Relaxed crystal structures

ScCu3 (Pmmn), relaxed in r2SCAN:
{"group": "Pmmn", "origin": 1, "cell": {"a": 5.405, "b": 4.403, "c": 4.661}, "sites": [["Sc", "2a", 0, 0, 0.6484], ["Cu", "2b", 0, 0.5, 0.3046], ["Cu", "4f", 0.2532, 0, 0.1541]]}

LuMgCu4 (F-43m), relaxed in r2SCAN:
{"group": "F-43m", "cell": {"a": 7.091}, "sites": [["Lu", "4a", 0, 0, 0], ["Mg", "4c", 0.25, 0.25, 0.25], ["Cu", "16e", 0.6241, 0.6241, 0.6241]]}

ScCu4Zn (F-43m), relaxed in r2SCAN:
{"group": "F-43m", "cell": {"a": 6.869}, "sites": [["Sc", "4a", 0, 0, 0], ["Zn", "4c", 0.25, 0.25, 0.25], ["Cu", "16e", 0.6244, 0.6244, 0.6244]]}

ScCu4Cd (F-43m), relaxed in r2SCAN:
{"group": "F-43m", "cell": {"a": 6.992}, "sites": [["Sc", "4a", 0, 0, 0], ["Cd", "4c", 0.25, 0.25, 0.25], ["Cu", "16e", 0.6248, 0.6248, 0.6248]]}
